Relaxed point defects in Sr4Li4AsSb3 (Pm)

Each is one defect in a periodic cell, named by the atoms that it adds and removes. Nearby atoms may have rearranged, and its site needn't be the most stable one. Unless it was free, the lattice is the bulk crystal's, which may come from another functional.

One interstitial Sb atom (As4Li16Sb13Sr16, charge -1), relaxed in r2SCAN:
49
Lattice="-7.9491 0 -8.3921 7.977 0 -8.4187 7.963 -9.494 -0.0133" pbc="T T T"
Sr 8.054 -7.16 -14.327
Sr 0.098 -2.54 -14.295
As 2.196 -0.003 -13.434
Li 5.161 -4.714 -13.174
Li -2.785 -0.033 -13.141
Sb 2.174 -4.581 -12.651
Li 2.728 -7.204 -11.888
Li 2.79 -2.104 -11.869
Sb 5.757 -7.129 -11.817
Sb 5.77 -2.306 -11.799
Sb -2.248 -2.377 -11.731
Sr 8.051 -4.72 -11.239
Sr 0.09 -0.035 -11.015
Sr -0.135 -4.723 -10.562
Sr 11.989 -9.408 -10.061
Sr -3.956 -0.004 -10.064
Sr 4.04 -4.713 -10.029
Sb 9.644 -7.14 -9.412
Sb 1.78 -7.138 -9.087
Li 6.721 -2.358 -9.052
Sb 1.782 -2.28 -9.11
Li 6.716 -7.093 -9.044
Li -1.239 -7.171 -8.918
Li -1.266 -2.259 -8.928
Li 8.55 -4.666 -8.354
Li 9.164 -9.376 -7.753
Li -6.722 -0.054 -7.699
Li 1.348 -4.715 -7.607
Sb 6.162 -9.435 -7.526
Sb -1.655 -4.723 -7.46
Sb 6.026 -4.722 -7.507
Sb 6.221 -0.055 -7.535
As 10.234 -4.955 -6.794
Sr 11.981 -7.262 -6.573
Sr 3.91 -7.12 -6.568
Sr -4.093 -2.351 -6.585
Sr 3.893 -2.32 -6.562
Sr 8.036 -6.932 -5.902
Sr 0.05 -2.264 -5.908
As 10.151 -9.421 -5.002
As 2.217 -4.705 -5.038
Li 5.095 -9.456 -4.78
Li 5.005 -4.714 -4.68
Li 2.727 -7.073 -3.637
Li 2.718 -2.361 -3.622
Sb 5.703 -7.073 -3.347
Sr 8.03 -9.405 -2.588
Sr 3.908 -4.732 -1.431
Sb 1.684 -2.288 -0.974

One interstitial Sb atom (As4Li16Sb13Sr16, charge -3), relaxed in r2SCAN:
49
Lattice="-7.9491 0 -8.3921 7.977 0 -8.4187 7.963 -9.494 -0.0133" pbc="T T T"
Sb 2.323 -2.268 -16.156
Sr 8.137 -7.408 -14.361
Sr 0.13 -2.379 -14.071
Li -2.906 -0.055 -13.141
As 10.249 -9.349 -12.961
As 2.291 -4.854 -13.022
Li 5.048 -4.927 -13.042
Li 2.799 -7.245 -11.963
Li 2.719 -2.373 -11.964
Sb 5.728 -7.282 -11.759
Sb -2.193 -2.381 -11.682
Sb 5.681 -2.391 -11.619
Sr 7.993 -4.985 -11.421
Sr 8.059 -9.472 -10.795
Sr 0.097 -4.774 -10.802
Sr 11.929 -9.457 -10.126
Sr 3.972 -4.794 -10.116
Sr -4.049 -0.248 -9.862
Sb 1.761 -7.248 -9.205
Sb 9.717 -6.987 -9.141
Sb 1.754 -2.381 -9.115
Li 6.79 -2.385 -9.098
Li -1.224 -7.198 -8.991
Li 6.733 -7.071 -8.972
Li -1.175 -2.376 -8.843
Li -7.178 -0.262 -8.425
Li 8.828 -4.441 -8.334
Li 9.263 -9.418 -7.665
Li 1.303 -4.856 -7.664
Sb 6.147 -4.725 -7.535
Sb 6.14 -0.05 -7.54
Sb 6.331 -9.422 -7.418
Sb -1.627 -4.861 -7.415
Sr 3.983 -2.385 -6.757
Sr 3.904 -7.205 -6.611
Sr 11.894 -7.089 -6.604
Sr -3.342 -2.422 -6.107
Sr 8.121 -6.865 -5.949
Sr 0.235 -2.4 -5.778
As 10.278 -9.43 -5.216
As 2.307 -4.848 -5.206
Li 5.027 -4.716 -4.744
Li 5.011 -9.342 -4.638
Li 2.94 -2.377 -3.962
Li 2.81 -6.983 -3.536
Sb 5.709 -6.978 -3.333
Sr 7.968 -9.301 -3.098
Sb 1.253 -2.377 -2.081
Sr 3.882 -4.477 -1.432

One interstitial Sb atom (As4Li16Sb13Sr16, charge +2, atomic moments summing to 0.5 μB), relaxed in r2SCAN:
49
Lattice="-7.9491 0 -8.3921 7.977 0 -8.4187 7.963 -9.494 -0.0133" pbc="T T T"
Sr 3.887 -2.886 -14.877
Sr 7.956 -7.085 -14.353
Sr -0.034 -2.424 -14.329
Sb 10.232 -9.492 -13.318
As 2.084 -4.812 -13.316
Li 5.447 -4.835 -13.166
Li -2.774 -0.001 -13.202
Li 2.621 -7.12 -12.011
Li 2.655 -2.513 -11.929
Sb 5.777 -7.148 -11.793
Sb 5.732 -2.404 -11.839
Sb -2.216 -2.348 -11.762
Sr 8.039 -4.766 -10.91
Sr 0.024 -4.725 -10.886
Sr -0.016 0 -10.774
Sr 3.921 -9.481 -10.219
Sr 3.99 -4.766 -10.165
Sr 4.033 -0.007 -10.118
Sb 1.711 -7.08 -9.214
Sb 9.715 -7.149 -9.152
Sb 1.74 -2.344 -9.134
Li -1.296 -7.15 -9.033
Li 6.67 -7.04 -9.004
Li -1.311 -2.42 -8.971
Li 6.656 -2.346 -9.045
Li 1.056 -9.486 -7.902
Li 9.159 -4.784 -7.729
Li 1.217 -4.719 -7.728
Li 9.506 -9.489 -7.6
Sb -1.756 -4.796 -7.586
Sb 6.177 -4.703 -7.601
Sb 6.145 0 -7.56
Sb 6.276 -9.466 -7.54
As -4.34 -0.079 -7.203
Sr 3.86 -6.701 -6.57
Sr 3.899 -2.36 -6.561
Sr 11.86 -7.135 -6.549
Sr 7.982 -7.077 -5.861
Sr 0.047 -2.402 -5.867
As 10.144 -9.489 -4.951
As 2.141 -4.686 -4.937
Li -2.756 -0.002 -4.844
Li 5.227 -4.67 -4.742
Li 2.658 -2.381 -3.612
Li 2.711 -6.984 -3.55
Sb 5.698 -7.106 -3.419
Sr 0.027 -0.003 -2.571
Sr 3.98 -4.729 -1.706
Sb 1.693 -2.414 -0.768

One interstitial Sb atom (As4Li16Sb13Sr16, charge -2, atomic moments summing to 0.3 μB), relaxed in r2SCAN:
49
Lattice="-7.9491 0 -8.3921 7.977 0 -8.4187 7.963 -9.494 -0.0133" pbc="T T T"
Sb 2.341 -2.25 -16.274
Sr 8.124 -7.387 -14.351
Sr 0.142 -2.37 -14.085
Li -2.904 -0.048 -13.148
As 10.251 -9.395 -12.994
Li 5.052 -4.93 -13.039
As 2.296 -4.841 -13.037
Li 2.8 -7.232 -11.97
Li 2.72 -2.382 -11.911
Sb 5.728 -7.282 -11.753
Sb -2.189 -2.38 -11.696
Sb 5.695 -2.392 -11.637
Sr 7.988 -5.004 -11.397
Sr 8.065 -9.48 -10.798
Sr 0.096 -4.768 -10.812
Sr 11.93 -9.452 -10.121
Sr 3.975 -4.799 -10.107
Sr -4.021 -0.212 -9.89
Sb 1.761 -7.238 -9.205
Sb 9.724 -6.997 -9.156
Sb 1.757 -2.384 -9.113
Li 6.773 -2.38 -9.106
Li -1.232 -7.178 -8.984
Li 6.728 -7.082 -8.969
Li -1.192 -2.377 -8.85
Li -7.167 -0.205 -8.361
Li 8.858 -4.481 -8.286
Li 9.261 -9.427 -7.662
Li 1.296 -4.848 -7.664
Sb 6.163 -4.721 -7.538
Sb 6.146 -0.045 -7.542
Sb 6.322 -9.441 -7.411
Sb -1.637 -4.844 -7.42
Sr 3.983 -2.384 -6.75
Sr 3.907 -7.204 -6.605
Sr 11.89 -7.086 -6.604
Sr -3.415 -2.436 -6.092
Sr 8.113 -6.881 -5.952
Sr 0.229 -2.399 -5.794
As 10.265 -9.435 -5.199
As 2.297 -4.84 -5.185
Li 5.031 -4.716 -4.754
Li 5.013 -9.354 -4.648
Li 2.952 -2.371 -3.952
Li 2.807 -7.008 -3.548
Sb 5.705 -6.982 -3.346
Sr 7.955 -9.279 -3.053
Sb 1.258 -2.383 -2.034
Sr 3.907 -4.511 -1.471

One interstitial Li atom (As4Li17Sb12Sr16, charge +1), relaxed in r2SCAN:
49
Lattice="-7.9491 0 -8.3921 7.977 0 -8.4187 7.963 -9.494 -0.0133" pbc="T T T"
Sr 8.098 -7.35 -14.429
Sr 0.072 -2.375 -14.342
As 2.131 -4.748 -13.406
Li 7.08 -4.747 -13.426
As 2.249 -0.026 -13.394
Li 5.212 -9.488 -13.266
Li 4.644 -4.743 -13.145
Li 2.712 -7.091 -12.073
Li 2.712 -2.415 -12.073
Sb 5.841 -7.033 -11.916
Sb 5.838 -2.465 -11.926
Sb -2.182 -2.374 -11.845
Sr 8.078 -9.49 -10.939
Sr 0.122 -4.746 -10.915
Sr 8.119 -4.746 -10.702
Sr 4.051 -9.47 -10.218
Sr 4.054 -0.033 -10.222
Sr 4.052 -4.751 -10.069
Sb 1.817 -7.13 -9.194
Sb 9.815 -7.13 -9.2
Sb 1.813 -2.37 -9.194
Li -1.236 -7.125 -9.042
Li 6.719 -7.119 -9.039
Li -1.246 -2.362 -9.042
Li 6.72 -2.368 -9.04
Li 9.383 -9.447 -7.781
Li -6.553 -0.057 -7.756
Li 1.227 -4.755 -7.668
Li 9.396 -4.754 -7.654
Sb 6.188 -9.458 -7.647
Sb -1.773 -4.747 -7.579
Sb 6.206 -4.747 -7.589
Sb 6.191 -0.042 -7.647
Sr 11.943 -7.164 -6.65
Sr 3.933 -7.104 -6.594
Sr 3.936 -2.388 -6.594
Sr -3.985 -2.327 -6.624
Sr 8.021 -7.129 -5.951
Sr 0.124 -2.15 -6.015
As 10.201 -9.468 -5.005
As 1.956 -4.748 -4.979
Li 5.201 -9.491 -4.865
Li 5.357 -4.745 -4.845
Li 2.656 -7.097 -3.639
Li 2.659 -2.413 -3.641
Sb 5.769 -7.122 -3.452
Sr 0.104 -0.007 -2.528
Sr 4.061 -4.751 -1.752
Sb 1.838 -2.369 -0.78

One interstitial Sr atom (As4Li16Sb12Sr17, charge +2), relaxed in r2SCAN:
49
Lattice="-7.9491 0 -8.3921 7.977 0 -8.4187 7.963 -9.494 -0.0133" pbc="T T T"
Sr 0.093 -2.342 -14.485
Sr 8.059 -7.046 -14.408
As 2.279 -4.73 -13.513
Li 5.343 -4.731 -13.416
As 2.143 -0.015 -13.439
Li 5.637 -9.37 -13.301
Li 2.692 -7.174 -12.179
Li 2.686 -2.297 -12.178
Sb 5.837 -7.103 -11.934
Sb 5.839 -2.37 -11.933
Sb -2.157 -2.334 -11.946
Sr 0.085 -4.732 -11.368
Sr 8.092 -9.474 -10.969
Sr 8.068 -4.737 -10.891
Sr 4.057 -4.736 -10.643
Sr 4.054 -9.49 -10.292
Sr 12.021 -9.478 -10.306
Sb 1.813 -7.079 -9.286
Sb 1.811 -2.399 -9.289
Li -1.296 -7.051 -9.154
Sb 9.776 -7.14 -9.242
Li -1.301 -2.409 -9.155
Li 6.64 -7.118 -9.119
Li 6.654 -2.339 -9.126
Li 0.438 -4.741 -8.516
Li 1.291 -9.463 -7.788
Li 9.403 -4.739 -7.778
Li 1.283 -0.014 -7.787
Sb 14.234 -9.394 -7.736
Sb -1.925 -4.733 -7.655
Sb 6.158 -4.73 -7.671
Sb -1.698 -0.072 -7.711
Sr 3.03 -4.739 -7.565
Sr 11.893 -7.125 -6.681
Sr -4.031 -2.336 -6.653
Sr 4.058 -7.593 -6.487
Sr 4.062 -1.875 -6.506
Sr 8.04 -7.13 -6.09
Sr 0.084 -2.427 -5.987
As 10.088 -9.461 -5.058
Li 5.117 -4.727 -4.928
Li -2.32 -0.094 -4.885
As 2.213 -4.744 -4.802
Li 2.647 -7.127 -3.65
Li 2.656 -2.36 -3.656
Sb 5.796 -7.138 -3.552
Sr 8.084 -9.487 -2.567
Sr 3.992 -4.741 -1.868
Sb 1.802 -2.335 -0.832

One interstitial Sr atom (As4Li16Sb12Sr17, charge +1, atomic moments summing to 0.3 μB), loosely relaxed in r2SCAN:
49
Lattice="-7.9491 0 -8.3921 7.977 0 -8.4187 7.963 -9.494 -0.0133" pbc="T T T"
Sr 0.083 -2.326 -14.485
Sr 8.069 -6.99 -14.418
As 2.284 -4.737 -13.521
As 2.136 -0.003 -13.457
Li 5.339 -4.74 -13.404
Li 5.658 -9.369 -13.317
Li 2.701 -7.16 -12.18
Li 2.685 -2.288 -12.197
Sb -2.156 -2.332 -11.957
Sb 5.839 -7.099 -11.932
Sb 5.848 -2.376 -11.939
Sr 0.086 -4.721 -11.368
Sr 8.083 -9.489 -10.966
Sr 8.048 -4.739 -10.883
Sr 4.057 -4.715 -10.607
Sr 4.075 -9.481 -10.305
Sr 4.069 -0.004 -10.312
Sb 1.795 -7.082 -9.305
Sb 1.82 -2.386 -9.327
Sb 9.776 -7.149 -9.231
Li -1.301 -7.043 -9.157
Li -1.312 -2.414 -9.164
Li 6.633 -7.122 -9.121
Li 6.627 -2.348 -9.121
Li 0.421 -4.684 -8.513
Li 1.3 -9.439 -7.784
Li 9.428 -4.734 -7.776
Li 1.288 -0.033 -7.784
Sb 14.226 -9.398 -7.745
Sb -1.961 -4.736 -7.661
Sb 6.149 -4.73 -7.659
Sb -1.704 -0.072 -7.72
Sr 2.974 -4.757 -7.518
Sr 11.92 -7.128 -6.683
Sr -4.01 -2.335 -6.652
Sr 4.072 -7.576 -6.487
Sr 4.043 -1.895 -6.523
Sr 8.036 -7.132 -6.098
Sr 0.1 -2.483 -6.013
As 10.087 -9.46 -5.052
Li 5.117 -4.738 -4.92
Li -2.289 -0.099 -4.901
As 2.235 -4.769 -4.708
Li 2.644 -7.139 -3.633
Sb 5.816 -7.143 -3.558
Li 2.646 -2.361 -3.647
Sr 0.103 0 -2.553
Sr 4.013 -4.746 -1.87
Sb 1.802 -2.326 -0.825

As in place of one Li atom (As5Li15Sb12Sr16, charge +2), relaxed in r2SCAN:
48
Lattice="-7.9491 0 -8.3921 7.977 0 -8.4187 7.963 -9.494 -0.0133" pbc="T T T"
Sr 0.076 -2.404 -14.314
Sr 8.044 -7.119 -14.195
As 10.164 -9.486 -13.412
As 2.21 -4.746 -13.416
Li 5.09 -9.46 -13.201
Li 5.09 -4.761 -13.183
Li 2.723 -7.125 -12.069
Li 2.713 -2.38 -12.048
Sb -2.189 -2.374 -11.851
Sb 5.722 -7.12 -11.808
Sb 5.756 -2.381 -11.848
Sr 0.11 -4.717 -10.999
Sr 8.039 -4.744 -10.936
Sr 0.089 -0.001 -10.939
Sr 3.995 -0.014 -10.174
Sr 4.029 -4.705 -10.14
Sr -3.924 -0.046 -10.128
Sb 1.784 -7.119 -9.173
Sb 9.749 -7.127 -9.219
Sb 1.775 -2.38 -9.188
Li -1.204 -2.358 -9.058
Li 6.753 -2.383 -9.072
As -1.139 -7.085 -8.984
Li 6.704 -7.128 -9.035
Li 9.241 -4.753 -7.753
Li 1.336 -4.725 -7.676
Li -6.621 -0.023 -7.667
Li 1.28 -0.004 -7.732
Sb 14.168 -9.45 -7.592
Sb -1.765 -4.758 -7.586
Sb 6.177 -4.728 -7.602
Sb -1.804 -0.024 -7.548
Sr 3.922 -7.108 -6.601
Sr 11.828 -7.112 -6.624
Sr -4.09 -2.354 -6.581
Sr 3.88 -2.396 -6.597
Sr 8.001 -7.12 -5.957
Sr 0.054 -2.34 -5.891
As 10.164 -9.487 -5.024
As 2.186 -4.748 -4.982
Li 5.153 -4.712 -4.845
Li -2.836 -0.031 -4.836
Li 2.691 -7.126 -3.632
Li 2.697 -2.369 -3.649
Sb 5.725 -7.133 -3.489
Sr 0.098 -0.028 -2.595
Sr 3.96 -4.738 -1.792
Sb 1.766 -2.364 -0.792

As in place of one Li atom (As5Li15Sb12Sr16, charge -2), relaxed in r2SCAN:
48
Lattice="-7.9491 0 -8.3921 7.977 0 -8.4187 7.963 -9.494 -0.0133" pbc="T T T"
Sr 8.022 -7.094 -14.298
Sr 0.065 -2.408 -14.337
As 2.233 -0.342 -13.52
As 2.234 -4.811 -13.38
Li 5.136 -4.756 -13.213
Li -2.81 -0.019 -13.209
Li 2.745 -2.466 -12.096
Li 2.711 -7.17 -12.033
Sb 5.698 -7.145 -11.816
Sb -2.161 -2.374 -11.822
Sb 5.773 -2.397 -11.808
Sr 8.172 -9.361 -11.075
Sr 0.15 -4.76 -10.944
Sr 7.997 -4.791 -10.83
Sr 11.906 -9.309 -10.373
Sr 4.024 -4.785 -10.091
Sr -3.914 -0.024 -10.09
Sb 1.807 -2.336 -9.274
Sb 1.843 -7.151 -9.116
Li -1.209 -2.349 -9.06
Li 6.663 -7.168 -8.964
Li -1.169 -7.128 -9.005
Li 6.713 -2.37 -9.037
Sb 9.704 -7.214 -8.943
Li 1.249 -4.714 -7.809
Li 9.283 -4.788 -7.687
Li -6.633 -0.067 -7.679
Li 1.286 -0.081 -7.691
Sb 14.148 -9.492 -7.643
Sb -1.784 -4.771 -7.605
Sb 6.198 -4.766 -7.586
Sb -1.806 -0.033 -7.552
Sr -4.051 -2.451 -6.653
Sr 3.949 -2.3 -6.707
Sr 11.899 -7.151 -6.598
Sr 3.792 -7.165 -6.24
Sr 8.055 -7.172 -5.953
Sr -0.017 -2.36 -5.918
As 2.212 -4.406 -5.362
As 2.213 -0.025 -4.964
Li 5.307 -4.693 -4.896
Li -2.704 -0.088 -4.86
As 2.082 -6.332 -3.779
Li 2.738 -2.338 -3.701
Sb 6.002 -7.147 -3.449
Sr 0.14 -0.039 -2.502
Sr 3.966 -4.938 -1.85
Sb 1.805 -2.434 -0.833

As in place of one Li atom (As5Li15Sb12Sr16, charge -4), loosely relaxed in r2SCAN:
48
Lattice="-7.9491 0 -8.3921 7.977 0 -8.4187 7.963 -9.494 -0.0133" pbc="T T T"
Sr 8.095 -7.126 -14.259
Sr 0.03 -2.388 -14.33
As 2.237 -0.47 -13.739
As 2.239 -4.765 -13.307
Li 5.189 -4.725 -13.228
Li -2.786 -0.003 -13.218
Li 2.753 -2.422 -12.155
As 10.034 -7.169 -11.986
Li 2.681 -7.139 -12.007
Sb 5.683 -7.121 -11.81
Sb -2.17 -2.356 -11.819
Sb 5.814 -2.393 -11.815
Sr 8.167 -9.316 -11
Sr 8.188 -4.927 -11.011
Sr 0.145 -4.719 -10.896
Sr 11.807 -9.191 -10.42
Sr 4.027 -4.74 -10.132
Sr -3.922 -0.008 -10.101
Sb 1.813 -2.296 -9.28
Sb 1.853 -7.126 -9.109
Li 6.755 -2.411 -9.078
Li -1.214 -2.331 -9.065
Li -1.171 -7.116 -8.988
Li 6.655 -7.111 -8.939
Sb 9.659 -7.109 -8.726
Sb 14.145 -9.474 -7.663
Li 1.334 -4.662 -7.725
Li -6.624 -0.118 -7.73
Sb -1.769 -4.769 -7.642
Sb 6.162 -4.733 -7.577
Li 9.275 -4.726 -7.628
Sb -1.795 -0.016 -7.565
Li 1.314 -0.023 -7.644
Sr -4.028 -2.487 -6.744
Sr 3.93 -2.273 -6.725
Sr 11.909 -7.114 -6.56
Sr 3.719 -7.134 -6.156
Sr 8.033 -7.126 -5.916
Sr 0.034 -2.356 -5.916
As 2.216 -4.306 -5.282
As 10.174 -9.456 -4.946
Li 5.255 -4.639 -4.915
Li -2.725 -0.119 -4.894
Li 2.731 -2.303 -3.741
Sb 6.014 -7.124 -3.442
Sr 0.132 -0.028 -2.497
Sr 3.793 -5.056 -2.045
Sb 1.811 -2.455 -0.909

As in place of one Li atom (As5Li15Sb12Sr16, charge +1, atomic moments summing to 0.4 μB), loosely relaxed in r2SCAN:
48
Lattice="-7.9491 0 -8.3921 7.977 0 -8.4187 7.963 -9.494 -0.0133" pbc="T T T"
Sr 8.04 -7.116 -14.346
Sr 0.08 -2.439 -14.28
As 2.211 -4.757 -13.396
As 2.205 -0.006 -13.411
Li 5.109 -9.476 -13.212
Li 5.107 -4.747 -13.192
Li 2.754 -7.127 -12.054
Li 2.728 -2.38 -12.033
Sb 5.779 -7.12 -11.857
Sb -2.177 -2.394 -11.833
Sb 5.768 -2.356 -11.83
Sr 8.035 -4.747 -10.972
Sr 0.084 0 -10.98
Sr 0.082 -4.83 -10.885
Sr 11.989 -9.477 -10.17
Sr 4.061 -4.724 -10.149
Sr -3.887 -0.024 -10.134
Sb 1.897 -7.122 -9.169
Sb 9.73 -7.129 -9.224
Sb 1.791 -2.369 -9.198
Li 6.702 -7.132 -9.051
Li -1.193 -2.354 -9.061
Li 6.76 -2.396 -9.069
Li 9.229 -4.753 -7.764
Li 1.372 -4.708 -7.674
Li -6.582 -0.035 -7.658
Li 1.267 -0.008 -7.741
Sb -1.751 -4.692 -7.552
Sb 6.199 -4.73 -7.615
Sb -1.785 -0.029 -7.55
Sb 6.196 -0.026 -7.53
Sr 3.966 -7.105 -6.621
Sr 11.858 -7.109 -6.635
Sr -4.066 -2.365 -6.583
Sr 3.897 -2.387 -6.595
Sr 8.006 -7.119 -5.948
Sr 0.053 -2.303 -5.852
As 10.158 -9.478 -4.997
As 2.194 -4.73 -4.991
Li 5.151 -4.708 -4.847
Li -2.84 -0.032 -4.844
Li 2.682 -7.13 -3.68
Sb 5.697 -7.133 -3.577
Li 2.705 -2.362 -3.631
Sr 8.023 -9.41 -2.485
Sr 3.981 -4.765 -1.775
Sb 1.775 -2.368 -0.793
As 6.281 -7.092 -0.597

As in place of one Li atom (As5Li15Sb12Sr16, charge -1, atomic moments summing to 0.5 μB), relaxed in r2SCAN:
48
Lattice="-7.9491 0 -8.3921 7.977 0 -8.4187 7.963 -9.494 -0.0133" pbc="T T T"
Sr 7.972 -7.127 -14.31
Sr 0.061 -2.392 -14.341
As 2.24 -0.261 -13.499
As 2.227 -4.782 -13.411
Li 5.122 -4.747 -13.222
Li -2.822 -0.013 -13.213
Li 2.749 -2.437 -12.078
Li 2.714 -7.154 -12.034
Sb 5.683 -7.135 -11.824
Sb -2.165 -2.372 -11.827
Sb 5.774 -2.389 -11.822
Sr 8.113 -9.39 -11.044
Sr 7.987 -4.786 -10.894
Sr 0.161 -4.746 -10.935
Sr 11.922 -9.31 -10.375
Sr 4.021 -4.769 -10.097
Sr -3.918 -0.016 -10.091
Sb 1.813 -2.342 -9.238
Sb 1.846 -7.142 -9.115
Li -1.218 -2.361 -9.055
Sb 9.69 -7.153 -9.01
Li -1.17 -7.124 -9.015
Li 6.645 -7.146 -8.982
Li 6.708 -2.369 -9.045
Li 1.247 -4.743 -7.765
Li 9.28 -4.751 -7.701
Li 1.285 -0.071 -7.722
Li -6.644 -0.048 -7.698
Sb -1.787 -4.765 -7.612
Sb 6.185 -4.76 -7.588
Sb -1.783 -0.023 -7.568
Sb 6.172 0 -7.635
Sr -4.043 -2.436 -6.653
Sr 3.954 -2.321 -6.67
Sr 11.905 -7.14 -6.611
Sr 3.867 -7.17 -6.323
Sr 8.054 -7.155 -5.953
Sr -0.005 -2.367 -5.921
As 2.194 -4.532 -5.179
As 2.214 -0.027 -4.979
Li 5.355 -4.704 -4.887
Li -2.675 -0.072 -4.859
As 2.083 -6.6 -3.704
Li 2.743 -2.318 -3.654
Sb 6.009 -7.136 -3.457
Sr 0.14 -0.033 -2.501
Sr 3.995 -4.916 -1.882
Sb 1.799 -2.431 -0.836

As in place of one Li atom (As5Li15Sb12Sr16, charge -3, atomic moments summing to 0.4 μB), loosely relaxed in r2SCAN:
48
Lattice="-7.9491 0 -8.3921 7.977 0 -8.4187 7.963 -9.494 -0.0133" pbc="T T T"
Sr 0.032 -2.353 -14.331
Sr 8.122 -7.139 -14.181
As 2.238 -0.337 -13.736
As 2.231 -4.728 -13.365
Li 5.177 -4.724 -13.241
Li -2.797 0 -13.225
Li 2.756 -2.372 -12.145
Li 2.687 -7.126 -12.038
Sb 5.681 -7.119 -11.816
Sb -2.18 -2.368 -11.835
Sb 5.811 -2.384 -11.832
As 9.999 -7.256 -11.657
Sr 8.148 -4.888 -11.015
Sr 8.084 -9.4 -10.938
Sr 0.127 -4.725 -10.933
Sr 11.903 -9.254 -10.363
Sr 4.047 -4.726 -10.142
Sr -3.919 -0.01 -10.118
Sb 1.817 -2.312 -9.275
Sb 1.857 -7.117 -9.141
Li -1.249 -2.374 -9.058
Li 6.748 -2.392 -9.077
Li -1.153 -7.114 -8.975
Li 6.609 -7.102 -8.97
Sb 9.676 -7.088 -8.811
Li -6.643 -0.071 -7.763
Li 1.311 -4.696 -7.744
Li 1.328 -0.036 -7.66
Sb 14.152 -9.471 -7.643
Sb -1.773 -4.771 -7.627
Sb 6.164 -4.728 -7.589
Li 9.265 -4.689 -7.646
Sb -1.793 -0.017 -7.592
Sr -4.026 -2.462 -6.727
Sr 3.943 -2.3 -6.698
Sr 11.916 -7.111 -6.586
Sr 3.753 -7.124 -6.195
Sr 8.02 -7.124 -5.959
Sr 0.024 -2.372 -5.936
As 2.196 -4.413 -5.265
As 10.173 -9.471 -4.976
Li 5.301 -4.666 -4.911
Li -2.703 -0.09 -4.894
Li 2.729 -2.335 -3.733
Sb 6.024 -7.127 -3.467
Sr 0.11 -0.012 -2.531
Sr 3.878 -5.031 -2.018
Sb 1.801 -2.445 -0.909

As in place of one Sr atom (As5Li16Sb12Sr15, charge +1), relaxed in r2SCAN:
48
Lattice="-7.9491 0 -8.3921 7.977 0 -8.4187 7.963 -9.494 -0.0133" pbc="T T T"
Sr 8.116 -7.115 -14.32
Sr 0.041 -2.381 -14.289
As 2.177 -4.765 -13.335
As 2.156 -0.1 -13.34
Li 5.253 -9.482 -13.244
Li 5.27 -4.747 -13.245
Li 2.754 -7.13 -12.045
Li 2.644 -2.355 -12.02
Sb 5.774 -7.124 -11.851
Sb -2.225 -2.408 -11.85
Sb 5.752 -2.341 -11.856
Sr 8.084 -9.465 -10.963
Sr 8.077 -4.774 -10.947
Sr 0.071 -4.713 -10.858
Sr 3.994 -4.692 -10.253
Sr 11.941 -9.455 -10.212
Sr -3.952 -0.055 -10.21
Li 6.747 -7.121 -9.121
Sb 9.724 -7.124 -9.114
Li -1.323 -2.368 -9.078
Li 6.641 -2.356 -9.108
Sb 1.735 -2.334 -9.129
Sb 2.101 -7.129 -8.97
Li 9.364 -9.457 -7.665
Li 9.383 -4.792 -7.671
Sb 6.06 -9.382 -7.624
Sb 6.013 -4.878 -7.642
Sb -1.766 -4.73 -7.598
Li 1.476 -4.722 -7.594
Li -6.546 -0.037 -7.584
Sb 6.201 -0.019 -7.587
As 4.378 -7.137 -7.292
Sr 11.885 -7.114 -6.576
Sr -4.078 -2.409 -6.51
Sr 3.884 -2.326 -6.533
Sr 7.989 -7.11 -5.872
Sr 0.031 -2.38 -5.882
As 10.122 -9.48 -4.953
Li 4.926 -9.228 -4.972
Li 4.918 -5.002 -4.975
As 2.139 -4.643 -4.932
Li 3.034 -7.127 -4.289
Li 2.647 -2.39 -3.613
Sb 5.867 -7.121 -3.319
Sr 0.07 -0.033 -2.47
Sr 3.956 -4.792 -1.799
Sb 1.719 -2.408 -0.71
Li 6.457 -7.128 -0.564

As in place of one Sr atom (As5Li16Sb12Sr15, charge -1), loosely relaxed in r2SCAN:
48
Lattice="-7.9491 0 -8.3921 7.977 0 -8.4187 7.963 -9.494 -0.0133" pbc="T T T"
Sr 0.037 -2.343 -14.303
As 7.835 -8.477 -13.964
As 2.322 -0.022 -13.462
As 2.177 -4.701 -13.443
Li 5.199 -4.69 -13.29
Li 5.346 -9.475 -13.247
Li 2.704 -7.072 -12.093
Li 2.706 -2.393 -12.085
Sb 5.719 -7.052 -11.87
Sb 5.798 -2.317 -11.91
Sb -2.187 -2.351 -11.84
Sr 8.061 -4.75 -11.097
Sr 8.022 -9.451 -11.002
Sr 0.101 -4.699 -10.819
Sr 12.016 -9.415 -10.274
Sr 4.043 -9.45 -10.2
Sr 4.024 -4.677 -10.149
Sb 1.839 -7.095 -9.338
Sb 9.764 -7.08 -9.262
Sb 1.844 -2.253 -9.272
Li 6.712 -7.065 -9.077
Li 6.806 -2.388 -9.089
Li -1.315 -2.309 -9.08
Li -1.094 -7.085 -8.89
Li 9.265 -9.44 -7.794
Li 1.255 -9.296 -7.772
Li 9.225 -4.696 -7.805
Sb 6.195 -9.445 -7.658
Sb 6.221 0.001 -7.652
Sb -1.857 -4.692 -7.647
Sb 6.183 -4.712 -7.621
Sr 3.836 -7.039 -6.656
Sr -4.024 -2.349 -6.662
Sr 11.937 -7.066 -6.63
Sr 3.907 -2.387 -6.627
Li 0.475 -5.996 -6.523
Sr 0.107 -2.454 -6.109
Sr 8.002 -7.059 -5.97
As 10.163 -9.469 -5.095
Li 5.365 -9.428 -4.951
As 2.302 -4.655 -4.907
Li 5.187 -4.721 -4.856
Li 2.544 -7.056 -3.747
Li 2.707 -2.323 -3.67
Sb 5.792 -7.093 -3.483
Sr 8.081 -9.448 -2.647
Sr 4.004 -4.734 -1.835
Sb 1.755 -2.316 -0.827
